Relaxed structures from a DFT study of monolayer MoS2 on a polar monolayer of CuInP2S6; 2×2 on 1×1 cells, the polar layer strained to fit

They can include metastable forms, forms that only their symmetry keeps from distorting, and reference structures, such as a clean host or a free molecule. Many lattices were held, and may come from another functional.

A free-standing sheet (1 Cu, 1 In, 2 P and 6 S atoms), relaxed in r2SCAN+rVV10:
10
Lattice="5.4927 -3.1712 0 5.4927 3.1712 0 0 0 18" pbc="T T F"
S 5.516 -1.211 7.338
S 9.276 -0.96 7.338
S 7.179 2.171 7.338
P 0 0 7.858
In 7.324 0 8.792
P 0 0 10.076
Cu 3.662 0 10.342
S 7.182 -2.107 10.65
S 9.219 0.931 10.65
S 5.57 1.176 10.65

A free-standing sheet (1 Cu, 1 In, 2 P and 6 S atoms), relaxed in rev-vdW-DF2:
10
Lattice="5.4788 -3.1632 0 5.4788 3.1632 0 0 0 18" pbc="T T F"
S 5.454 -1.188 7.319
S 1.723 -0.966 7.319
S 3.78 2.154 7.319
P 0 0 7.842
In 7.305 0 8.763
P 0 0 10.082
Cu 3.653 0 10.376
S 7.167 -2.072 10.671
S 9.168 0.916 10.671
S 5.58 1.156 10.671

A free-standing sheet (1 Cu, 1 In, 4 Mo, 2 P and 14 S atoms), loosely relaxed in rev-vdW-DF2:
22
Lattice="5.4788 -3.1632 0 5.4788 3.1632 0 0 0 24" pbc="T T F"
S 5.613 -1.02 7.104
S 9.034 -0.955 7.104
S 7.268 1.975 7.104
P 7.305 0 7.627
In 3.653 0 8.532
P 7.305 0 9.873
Cu 0 0 10.206
S 7.425 -2.013 10.455
S 5.502 0.902 10.455
S 8.988 1.11 10.455
S 6.383 -1.577 13.761
S 3.653 0 13.751
S 9.132 -0.01 13.761
S 6.4 1.587 13.761
Mo 2.744 -1.583 15.329
Mo 0 0 15.333
Mo 5.477 0.005 15.329
Mo 2.736 1.578 15.329
S 6.389 -1.579 16.901
S 3.653 0 16.9
S 9.131 -0.004 16.901
S 6.396 1.583 16.901

A free-standing sheet (1 Cu, 1 In, 4 Mo, 2 P and 14 S atoms), loosely relaxed in rev-vdW-DF2:
22
Lattice="5.4788 -3.1632 0 5.4788 3.1632 0 0 0 24" pbc="T T F"
S 5.609 -1.014 7.135
S 9.032 -0.962 7.135
S 7.275 1.976 7.135
P 7.305 0 7.654
In 3.653 0 8.575
P 7.305 0 9.895
Cu 0 0 10.239
S 7.416 -2.004 10.493
S 5.514 0.906 10.493
S 8.985 1.098 10.493
S 4.576 -1.578 13.731
S 1.824 -0.011 13.731
S 7.305 0 13.726
S 4.558 1.589 13.731
Mo 6.397 -1.584 15.301
Mo 3.653 0 15.299
Mo 9.131 0.005 15.301
Mo 6.388 1.579 15.301
S 4.569 -1.579 16.872
S 1.827 -0.004 16.872
S 7.305 0 16.872
S 4.562 1.583 16.872

A free-standing sheet (1 Cu, 1 In, 4 Mo, 2 P and 14 S atoms), loosely relaxed in rev-vdW-DF2:
22
Lattice="5.4788 -3.1632 0 5.4788 3.1632 0 0 0 24" pbc="T T F"
S 5.611 -1.016 7.044
S 9.032 -0.959 7.044
S 7.272 1.975 7.044
P 7.305 0 7.568
In 3.653 0 8.476
P 7.305 0 9.812
Cu 0 0 10.162
S 7.414 -2.012 10.394
S 5.508 0.912 10.394
S 8.993 1.1 10.394
S 2.731 -1.578 13.814
S 0 0 13.803
S 5.479 -0.009 13.814
S 2.747 1.586 13.814
Mo 4.562 -1.584 15.382
Mo 1.826 0.004 15.382
Mo 7.305 0 15.386
Mo 4.57 1.58 15.382
S 2.737 -1.579 16.955
S 0 0 16.952
S 5.478 -0.004 16.955
S 2.743 1.582 16.955

A free-standing sheet (1 Cu, 1 In, 4 Mo, 2 P and 14 S atoms), loosely relaxed in rev-vdW-DF2:
22
Lattice="5.4788 -3.1632 0 5.4788 3.1632 0 0 0 24" pbc="T T F"
S 5.611 -1.016 7.049
S 9.032 -0.959 7.049
S 7.272 1.975 7.049
P 7.305 0 7.572
In 3.653 0 8.481
P 7.305 0 9.817
Cu 0 0 10.171
S 7.413 -2.011 10.401
S 5.509 0.912 10.401
S 8.992 1.099 10.401
S 2.731 -1.577 13.81
S 0 0 13.798
S 5.478 -0.009 13.81
S 2.748 1.586 13.81
Mo 6.396 -1.584 15.378
Mo 3.653 0 15.381
Mo 9.131 0.004 15.378
Mo 6.388 1.579 15.378
S 0 0 16.947
S 8.221 -1.579 16.95
S 5.48 -0.004 16.95
S 8.214 1.583 16.95

A free-standing sheet (1 Cu, 1 In, 4 Mo, 2 P and 14 S atoms), loosely relaxed in rev-vdW-DF2:
22
Lattice="5.4788 -3.1632 0 5.4788 3.1632 0 0 0 24" pbc="T T F"
S 5.614 -1.02 7.099
S 9.034 -0.954 7.099
S 7.267 1.975 7.099
P 7.305 0 7.623
In 3.653 0 8.526
P 7.305 0 9.869
Cu 0 0 10.206
S 7.426 -2.014 10.449
S 5.501 0.902 10.449
S 8.989 1.112 10.449
S 6.382 -1.578 13.765
S 3.653 0 13.755
S 9.133 -0.01 13.765
S 6.4 1.588 13.765
Mo 4.561 -1.583 15.334
Mo 1.828 0.005 15.334
Mo 7.305 0 15.334
Mo 4.569 1.578 15.334
S 6.388 -1.579 16.905
S 3.653 0 16.905
S 9.131 -0.004 16.905
S 6.396 1.583 16.905

A free-standing sheet (1 Cu, 1 In, 4 Mo, 2 P and 14 S atoms), relaxed in r2SCAN+rVV10:
22
Lattice="5.4927 -3.1712 0 5.4927 3.1712 0 0 0 24" pbc="T T F"
S 5.617 -0.965 7.134
S 9.013 -0.996 7.134
S 7.341 1.961 7.134
P 7.324 0 7.652
In 3.662 0 8.579
P 7.324 0 9.871
Cu 0 0 10.216
S 7.413 -1.992 10.451
S 5.554 0.918 10.451
S 9.004 1.074 10.451
S 4.585 -1.582 13.748
S 1.83 -0.009 13.748
S 7.324 0 13.744
S 4.57 1.591 13.748
Mo 2.75 -1.588 15.304
Mo 0 0 15.307
Mo 5.493 0.004 15.304
Mo 2.743 1.584 15.304
S 4.58 -1.583 16.864
S 1.832 -0.004 16.864
S 7.324 0 16.863
S 4.574 1.587 16.864

A free-standing sheet (1 Cu, 1 In, 4 Mo, 2 P and 14 S atoms), loosely relaxed in rev-vdW-DF2:
22
Lattice="5.4788 -3.1632 0 5.4788 3.1632 0 0 0 24" pbc="T T F"
S 3.754 -2.007 7.132
S 1.864 0.916 7.132
S 5.34 1.091 7.132
Cu 7.305 0 7.43
P 3.653 0 7.718
In 0 0 9.044
P 3.653 0 9.96
S 1.955 -1.011 10.491
S 5.377 -0.964 10.491
S 3.626 1.975 10.491
S 6.401 -1.585 13.734
S 3.653 0 13.733
S 9.129 0.01 13.734
S 6.384 1.575 13.734
Mo 2.735 -1.579 15.305
Mo 0 0 15.303
Mo 5.479 -0.005 15.305
Mo 2.744 1.584 15.305
S 6.395 -1.584 16.875
S 3.653 0 16.876
S 9.132 0.004 16.875
S 6.388 1.58 16.875

A free-standing sheet (1 Cu, 1 In, 4 Mo, 2 P and 14 S atoms), loosely relaxed in rev-vdW-DF2:
22
Lattice="5.4788 -3.1632 0 5.4788 3.1632 0 0 0 24" pbc="T T F"
S 3.755 -2.008 7.044
S 1.863 0.915 7.044
S 5.34 1.092 7.044
Cu 7.305 0 7.338
P 3.653 0 7.629
In 0 0 8.956
P 3.653 0 9.873
S 1.961 -1.033 10.388
S 5.393 -0.948 10.388
S 3.604 1.981 10.388
S 4.56 -1.586 13.817
S 1.825 0.007 13.817
S 7.305 0 13.808
S 4.572 1.579 13.817
Mo 6.389 -1.579 15.387
Mo 3.653 0 15.388
Mo 9.13 -0.003 15.387
Mo 6.395 1.583 15.387
S 4.563 -1.583 16.958
S 1.826 0.003 16.958
S 7.305 0 16.957
S 4.568 1.58 16.958

A free-standing sheet (1 Cu, 1 In, 4 Mo, 2 P and 14 S atoms), loosely relaxed in rev-vdW-DF2:
22
Lattice="5.4788 -3.1632 0 5.4788 3.1632 0 0 0 24" pbc="T T F"
S 3.75 -2.005 7.08
S 1.868 0.918 7.08
S 5.34 1.087 7.08
Cu 7.305 0 7.384
P 3.653 0 7.672
In 0 0 8.978
P 3.653 0 9.92
S 1.943 -0.996 10.444
S 5.37 -0.983 10.444
S 3.645 1.979 10.444
S 8.21 -1.585 13.783
S 0 0 13.772
S 5.48 0.009 13.783
S 8.225 1.576 13.783
Mo 4.57 -1.58 15.351
Mo 1.825 -0.004 15.351
Mo 7.305 0 15.354
Mo 4.563 1.585 15.351
S 2.743 -1.582 16.923
S 0 0 16.922
S 5.478 0.003 16.923
S 2.737 1.579 16.923

A free-standing sheet (1 Cu, 1 In, 4 Mo, 2 P and 14 S atoms), loosely relaxed in rev-vdW-DF2:
22
Lattice="5.4788 -3.1632 0 5.4788 3.1632 0 0 0 24" pbc="T T F"
S 3.755 -2.008 7.047
S 1.862 0.915 7.047
S 5.34 1.093 7.047
Cu 7.305 0 7.341
P 3.653 0 7.631
In 0 0 8.96
P 3.653 0 9.875
S 1.962 -1.033 10.391
S 5.393 -0.947 10.391
S 3.603 1.981 10.391
S 4.56 -1.585 13.815
S 1.826 0.007 13.815
S 7.305 0 13.806
S 4.572 1.578 13.815
Mo 8.221 -1.579 15.384
Mo 0 0 15.387
Mo 5.479 -0.003 15.384
Mo 8.215 1.583 15.384
S 4.563 -1.582 16.956
S 1.827 0.003 16.956
S 7.305 0 16.954
S 4.568 1.58 16.956

A free-standing sheet (1 Cu, 1 In, 4 Mo, 2 P and 14 S atoms), loosely relaxed in rev-vdW-DF2:
22
Lattice="5.4788 -3.1632 0 5.4788 3.1632 0 0 0 24" pbc="T T F"
S 3.75 -2.005 7.075
S 1.867 0.918 7.075
S 5.34 1.087 7.075
Cu 7.305 0 7.378
P 3.653 0 7.667
In 0 0 8.973
P 3.653 0 9.914
S 1.943 -0.999 10.437
S 5.372 -0.981 10.437
S 3.642 1.98 10.437
S 8.21 -1.585 13.788
S 0 0 13.778
S 5.48 0.009 13.788
S 8.225 1.576 13.788
Mo 6.388 -1.581 15.356
Mo 3.653 0 15.356
Mo 9.133 -0.004 15.356
Mo 6.395 1.585 15.356
S 2.742 -1.583 16.927
S 0 0 16.928
S 5.479 0.003 16.927
S 2.736 1.58 16.927

A free-standing sheet (1 Cu, 1 In, 4 Mo, 2 P and 14 S atoms), relaxed in r2SCAN+rVV10:
22
Lattice="5.4927 -3.1712 0 5.4927 3.1712 0 0 0 24" pbc="T T F"
S 3.739 -1.995 7.126
S 1.895 0.931 7.126
S 5.351 1.064 7.126
Cu 7.324 0 7.435
P 3.662 0 7.699
In 0 0 8.985
P 3.662 0 9.917
S 1.952 -0.958 10.442
S 5.346 -1.001 10.442
S 3.687 1.959 10.442
S 6.416 -1.59 13.759
S 3.662 0 13.757
S 9.154 0.009 13.759
S 6.4 1.581 13.759
Mo 4.581 -1.583 15.316
Mo 1.831 -0.004 15.316
Mo 7.324 0 15.318
Mo 4.574 1.588 15.316
S 6.411 -1.588 16.875
S 3.662 0 16.874
S 9.155 0.004 16.875
S 6.405 1.584 16.875

A free-standing sheet (1 Cu, 1 In, 4 Mo, 2 P and 14 S atoms), relaxed in rev-vdW-DF2:
22
Lattice="5.4788 -3.1632 0 5.4788 3.1632 0 0 0 24" pbc="T T F"
S 5.609 -1.014 7.132
S 9.031 -0.962 7.132
S 7.275 1.976 7.132
P 7.305 0 7.654
In 3.653 0 8.57
P 7.305 0 9.894
Cu 0 0 10.249
S 7.417 -2.004 10.491
S 5.513 0.905 10.491
S 8.984 1.099 10.491
S 4.574 -1.577 13.731
S 1.826 -0.009 13.731
S 7.305 0 13.727
S 4.558 1.586 13.731
Mo 2.743 -1.584 15.301
Mo 0 0 15.303
Mo 5.479 0.005 15.301
Mo 2.735 1.58 15.301
S 4.569 -1.579 16.873
S 1.827 -0.004 16.873
S 7.305 0 16.872
S 4.562 1.583 16.873

A free-standing sheet (1 Cu, 1 In, 4 Mo, 2 P and 14 S atoms), relaxed in rev-vdW-DF2:
22
Lattice="5.4788 -3.1632 0 5.4788 3.1632 0 0 0 24" pbc="T T F"
S 3.753 -2.007 7.129
S 1.864 0.916 7.129
S 5.341 1.091 7.129
Cu 7.305 0 7.428
P 3.653 0 7.715
In 0 0 9.039
P 3.653 0 9.956
S 1.955 -1.008 10.488
S 5.375 -0.966 10.488
S 3.628 1.974 10.488
S 6.4 -1.586 13.736
S 3.653 0 13.735
S 9.131 0.009 13.736
S 6.384 1.577 13.736
Mo 4.57 -1.579 15.307
Mo 1.826 -0.005 15.307
Mo 7.305 0 15.308
Mo 4.562 1.584 15.307
S 6.395 -1.584 16.878
S 3.653 0 16.878
S 9.132 0.004 16.878
S 6.388 1.58 16.878

A free-standing sheet (1 Cu, 1 In, 2 P and 6 S atoms), relaxed in optB86b-vdW:
10
Lattice="5.4751 -3.1611 0 5.4751 3.1611 0 0 0 18" pbc="T T F"
S 5.45 -1.185 7.321
S 1.724 -0.966 7.321
S 3.776 2.151 7.321
P 0 0 7.842
In 7.3 0 8.767
P 0 0 10.08
Cu 3.65 0 10.356
S 7.164 -2.071 10.668
S 9.162 0.917 10.668
S 5.575 1.153 10.668

A free-standing sheet (1 Cu, 1 In, 4 Mo, 2 P and 14 S atoms), relaxed in optB86b-vdW:
22
Lattice="5.4751 -3.1611 0 5.4751 3.1611 0 0 0 24" pbc="T T F"
S 5.604 -1.015 7.13
S 9.027 -0.962 7.13
S 7.27 1.976 7.13
P 7.3 0 7.649
In 3.65 0 8.568
P 7.3 0 9.888
Cu 0 0 10.229
S 7.412 -2.004 10.484
S 5.509 0.906 10.484
S 8.98 1.099 10.484
S 4.571 -1.576 13.731
S 1.825 -0.009 13.731
S 7.3 0 13.727
S 4.555 1.585 13.731
Mo 2.741 -1.583 15.301
Mo 0 0 15.303
Mo 5.476 0.004 15.301
Mo 2.733 1.579 15.301
S 4.566 -1.578 16.874
S 1.826 -0.004 16.874
S 7.3 0 16.873
S 4.559 1.582 16.874

A free-standing sheet (1 Cu, 1 In, 4 Mo, 2 P and 14 S atoms), relaxed in optB86b-vdW:
22
Lattice="5.4751 -3.1611 0 5.4751 3.1611 0 0 0 24" pbc="T T F"
S 3.75 -2.008 7.126
S 1.862 0.918 7.126
S 5.339 1.09 7.126
Cu 7.3 0 7.441
P 3.65 0 7.711
In 0 0 9.03
P 3.65 0 9.95
S 1.952 -1.009 10.479
S 5.373 -0.966 10.479
S 3.625 1.975 10.479
S 6.395 -1.585 13.738
S 3.65 0 13.736
S 9.125 0.009 13.738
S 6.38 1.576 13.738
Mo 4.566 -1.578 15.309
Mo 1.825 -0.004 15.309
Mo 7.3 0 15.31
Mo 4.559 1.583 15.309
S 6.391 -1.583 16.88
S 3.65 0 16.88
S 9.125 0.004 16.88
S 6.384 1.579 16.88
